Relaxed structures from a DFT study of interstitial Mg in HfZrO4 (P21)

They can include metastable forms and reference structures, such as a clean host or a free molecule. Learned potentials proposed many of the starting structures, and made any amorphous part.

A periodic cell (Hf16MgO64Zr16, charge +2), relaxed in HSE06:
97
Lattice="-0.0046 0 10.5321 10.0993 0 5.2652 -0.0023 10.1551 5.266" pbc="T T T"
O 0.157 1.417 0.839
O 2.205 0.646 1.966
Zr 1.192 2.518 2.499
Zr 3.879 0.001 2.835
O 2.904 3.258 3.316
O 0.089 1.243 3.682
O 5.251 1.28 3.866
O 0.166 6.377 3.888
O 0.189 3.812 4.058
O 2.844 0.787 4.546
O 7.893 0.751 4.541
O 2.839 5.852 4.545
Hf 3.914 2.548 5.075
Hf 6.212 0.007 5.447
Hf 1.132 5.149 5.412
O 2.216 3.353 5.868
O 7.188 3.324 5.986
O 2.221 8.181 6.094
O 4.885 1.28 6.484
O 4.822 6.342 6.516
O 4.823 3.809 6.694
O 2.201 0.749 7.115
O 7.319 0.838 7.121
O 2.099 5.726 7.237
O 7.209 5.821 7.204
Zr 1.155 2.564 7.394
Zr 6.206 2.571 7.728
Zr 1.162 7.572 7.841
Zr 6.209 7.612 7.784
Zr 3.837 0.052 8.081
Zr 3.807 5.067 8.085
Zr 8.918 5.094 8.067
O 7.891 3.309 8.592
O 7.883 8.365 8.649
O 2.768 3.179 8.658
O 2.83 8.37 8.691
O 0.114 1.381 8.837
O 5.205 1.29 9.134
O 5.189 6.349 9.143
O 0.145 6.333 9.189
O 5.235 3.847 9.307
O 0.186 3.806 9.414
O 0.136 8.85 9.375
O 5.222 8.886 9.371
O 7.848 0.737 9.8
O 2.815 5.84 9.83
O 7.893 5.855 9.834
O 2.763 0.869 9.894
Mg 1.394 2.335 9.999
Hf 8.866 2.545 10.289
Hf 4.052 2.589 10.411
Hf 3.863 7.609 10.393
Hf 8.876 7.634 10.389
Hf 1.208 10.095 10.646
Hf 6.235 5.111 10.718
Hf 1.135 5.167 10.77
O 7.209 3.278 11.217
O 2.3 3.371 11.29
O 2.191 8.349 11.309
O 7.247 8.413 11.319
O 9.965 1.276 11.53
O 4.881 1.278 11.761
O 4.858 6.362 11.768
O 9.879 6.392 11.787
O 9.845 3.846 11.88
O 4.899 3.833 11.953
O 4.835 8.91 11.994
O 9.953 8.922 12.012
O 7.249 0.771 12.435
O 7.221 5.824 12.467
O 2.166 5.874 12.487
Zr 6.237 2.558 13.005
Zr 6.184 7.625 13.022
Zr 1.16 7.667 13.051
Zr 8.906 0.015 13.299
Zr 3.837 5.076 13.339
Zr 8.898 5.097 13.354
Zr 8.825 10.076 13.36
O 7.911 3.301 13.874
O 7.874 8.336 13.936
O 2.754 8.514 14.042
O 5.201 6.362 14.408
O 5.238 3.834 14.593
O 0.124 8.915 14.634
O 5.211 8.904 14.6
O 7.873 5.825 15.107
Hf 8.768 2.524 15.615
Hf 3.915 7.591 15.645
Hf 8.873 7.608 15.688
Hf 6.189 5.105 15.996
Hf 1.309 9.863 16.032
Hf 6.215 10.138 15.998
O 7.217 8.373 16.556
O 9.876 6.387 17.067
O 4.848 8.883 17.239
O 9.918 8.906 17.248
O 9.941 3.831 17.26

A periodic cell (Hf16MgO64Zr16), relaxed in r2SCAN:
97
Lattice="-0.0046 0 10.5321 10.0993 0 5.2652 -0.0023 10.1551 5.266" pbc="T T T"
O 2.151 0.733 1.974
Zr 1.146 2.599 2.482
Zr 3.92 0.034 2.793
O 2.88 3.275 3.347
O 0.182 1.277 3.839
O 5.268 1.307 3.866
O 0.214 6.329 3.916
O 0.191 3.8 4.086
O 7.885 0.653 4.46
O 2.83 5.858 4.547
O 2.892 0.786 4.56
Hf 3.89 2.579 5.094
Hf 1.221 0.035 5.307
Hf 6.193 0.027 5.444
Hf 1.162 5.101 5.432
O 7.235 3.23 5.932
O 2.224 3.337 5.97
O 2.168 8.333 5.979
O 4.833 1.307 6.48
O 9.84 1.277 6.505
O 4.815 6.374 6.456
O 4.864 3.833 6.662
O 2.206 0.727 7.193
O 7.173 0.704 7.174
O 7.137 5.687 7.202
O 2.138 5.76 7.212
Zr 6.248 2.584 7.72
Zr 1.179 2.737 7.713
Zr 6.147 7.623 7.749
Zr 1.197 7.625 7.76
Mg 0.605 0.093 8.011
Zr 3.925 0.035 8.078
Zr 8.884 0.031 8.068
Zr 3.882 5.103 8.075
Zr 8.852 5.111 8.114
O 7.958 3.222 8.603
O 2.907 3.266 8.617
O 8.017 7.765 8.617
O 2.882 8.36 8.615
O 5.252 1.307 9.151
O 0.166 6.391 9.162
O 5.216 6.353 9.184
O 0.427 1.444 9.298
O 5.237 3.827 9.327
O 0.151 3.889 9.307
O 0.185 8.914 9.337
O 5.185 8.895 9.376
O 7.895 0.747 9.806
O 2.82 5.825 9.831
O 2.901 0.667 9.867
O 7.969 5.665 9.958
Hf 8.899 2.531 10.403
Hf 3.846 2.555 10.367
Hf 3.845 7.619 10.385
Hf 8.961 7.584 10.427
Hf 6.161 0.072 10.7
Hf 1.133 5.08 10.699
Hf 6.2 5.102 10.705
Hf 1.178 0.032 10.832
O 2.161 3.272 11.219
O 7.222 3.345 11.221
O 2.177 8.353 11.227
O 7.258 8.362 11.21
O 10.094 1.352 11.681
O 4.797 1.318 11.763
O 4.815 6.384 11.775
O 9.91 6.364 11.783
O 4.83 3.853 11.919
O 9.873 3.874 11.932
O 4.87 8.914 11.941
O 9.928 8.896 11.979
O 7.22 0.999 12.252
O 2.138 5.746 12.445
O 7.157 5.808 12.491
Zr 6.221 2.635 12.971
Zr 1.199 7.499 13.011
Zr 6.226 7.65 13.004
Zr 3.876 5.114 13.353
Zr 8.877 5.145 13.358
O 7.917 3.316 13.899
O 7.936 8.327 13.895
O 2.853 8.364 13.855
O 5.222 6.385 14.414
O 5.22 3.855 14.589
O 0.153 8.927 14.623
O 5.259 8.908 14.579
O 7.875 5.895 15.134
Hf 8.932 2.508 15.573
Hf 3.856 7.657 15.617
Hf 8.949 7.664 15.648
Hf 6.217 5.09 15.976
O 7.357 8.522 16.6
O 9.874 6.361 17.021
O 4.794 8.928 17.124
O 9.881 3.831 17.191
O 9.967 8.925 17.26
Zr 8.192 9.687 18.472

A periodic cell (Hf16MgO64Zr16, charge +2), relaxed in DD-RSH-CAM:
97
Lattice="-0.0046 0 10.5321 10.0993 0 5.2652 -0.0023 10.1551 5.266" pbc="T T T"
O 2.23 0.67 1.949
Zr 1.196 2.507 2.491
O 2.884 3.28 3.324
O 0.06 1.242 3.638
O 5.234 1.271 3.843
O 0.151 6.372 3.875
O 0.169 3.804 4.077
O 2.826 0.806 4.528
O 7.875 0.766 4.522
O 2.82 5.874 4.529
Hf 3.908 2.535 5.072
Hf 1.132 5.146 5.403
O 2.235 3.377 5.882
O 7.208 3.343 6.006
O 2.245 8.214 6.12
O 4.908 1.272 6.462
O 4.842 6.332 6.498
O 4.839 3.798 6.714
O 2.233 0.758 7.093
O 7.343 0.858 7.104
O 2.122 5.755 7.218
O 7.231 5.846 7.186
Zr 1.168 2.531 7.374
Zr 6.214 2.558 7.729
Zr 1.165 7.564 7.844
Zr 6.221 7.596 7.794
Zr 3.837 0.026 8.074
Zr 3.801 5.053 8.079
Zr 8.913 5.088 8.07
Zr 3.869 10.141 8.104
O 7.868 3.334 8.61
O 2.739 3.201 8.658
O 2.799 8.398 8.72
O 7.864 8.393 8.672
O 0.099 1.391 8.808
O 5.179 1.282 9.109
O 5.168 6.338 9.121
O 0.131 6.323 9.172
O 5.213 3.833 9.324
O 0.116 8.841 9.395
O 5.204 8.873 9.394
O 0.158 3.808 9.452
O 7.825 0.758 9.78
O 2.798 5.854 9.814
O 7.869 5.878 9.819
O 2.746 0.892 9.873
Mg 1.379 2.342 9.981
Hf 8.859 2.534 10.286
Hf 4.042 2.57 10.421
Hf 3.856 7.59 10.397
Hf 8.868 7.621 10.39
Hf 1.225 10.067 10.642
Hf 6.241 5.092 10.714
Hf 6.218 10.145 10.709
Hf 1.136 5.167 10.772
O 7.229 3.297 11.235
O 0.173 1.435 11.341
O 2.292 3.368 11.273
O 2.213 8.36 11.335
O 7.272 8.434 11.346
O 9.998 1.271 11.489
O 4.906 1.263 11.743
O 4.878 6.35 11.75
O 9.896 6.393 11.772
O 9.87 3.842 11.903
O 4.903 3.817 11.968
O 4.858 8.897 12.018
O 9.977 8.93 12.033
O 7.276 0.793 12.418
O 7.239 5.841 12.453
O 2.188 5.886 12.474
Zr 6.246 2.545 13.003
Zr 6.19 7.605 13.029
Zr 1.166 7.651 13.058
Zr 8.902 0.004 13.303
Zr 3.834 5.063 13.338
Zr 8.89 5.087 13.351
Zr 8.806 10.054 13.366
O 7.89 3.322 13.892
O 7.846 8.35 13.962
O 2.733 8.532 14.063
O 5.185 6.352 14.391
O 5.222 3.824 14.608
O 5.194 8.893 14.626
O 0.112 8.911 14.658
O 7.858 5.842 15.093
Hf 8.761 2.513 15.613
Hf 3.91 7.575 15.653
Hf 8.866 7.593 15.695
Hf 6.196 5.092 15.992
Hf 1.314 9.874 16.029
Hf 6.227 10.12 15.999
O 7.241 8.391 16.583
O 9.89 6.385 17.058
O 9.957 3.836 17.291
O 4.87 8.872 17.269
O 9.942 8.904 17.276
